Relaxed crystal structures

Fe2O3 (Imm2), relaxed in r2SCAN+U:
{"group": "Imm2", "cell": {"a": 3.198, "b": 10.042, "c": 5.046}, "sites": [["Fe", "4d", 0, 0.1741, 0], ["O", "4d", 0, 0.271, 0.6792], ["O", "2a", 0, 0, 0.9383]]}

Fe2O2(SO4) (I4/mcm), relaxed in r2SCAN+U:
{"group": "I4/mcm", "cell": {"a": 6.519, "c": 11.515}, "sites": [["Fe", "8h", 0.1472, 0.6472, 0], ["S", "4b", 0, 0.5, 0.25], ["O", "8h", 0.3475, 0.8475, 0], ["O", "16l", 0.1317, 0.6317, 0.1762]]}

Fe17O25 (C2/m), relaxed in r2SCAN+U:
{"group": "C2/m", "cell": {"a": 10.322, "b": 5.96, "c": 17.226, "beta": 101.65}, "sites": [["Fe", "2b", 0, 0.5, 0], ["Fe", "4e", 0.25, 0.25, 0], ["Fe", "4i", 0.0381, 0, 0.1097], ["Fe", "4i", 0.7132, 0, 0.1476], ["Fe", "4i", 0.3913, 0, 0.1821], ["Fe", "4i", 0.9332, 0, 0.2954], ["Fe", "8j", 0.1795, 0.2457, 0.2957], ["Fe", "4i", 0.4646, 0, 0.3952], ["O", "4i", 0.8482, 0, 0.0688], ["O", "8j", 0.6136, 0.2429, 0.0698], ["O", "4i", 0.3485, 0, 0.0674], ["O", "4i", 0.5775, 0, 0.211], ["O", "8j", 0.815, 0.2348, 0.212], ["O", "4i", 0.0727, 0, 0.22], ["O", "4i", 0.7798, 0, 0.3432], ["O", "4i", 0.2827, 0, 0.3463], ["O", "8j", 0.0305, 0.252, 0.3461], ["O", "2d", 0, 0.5, 0.5]]}
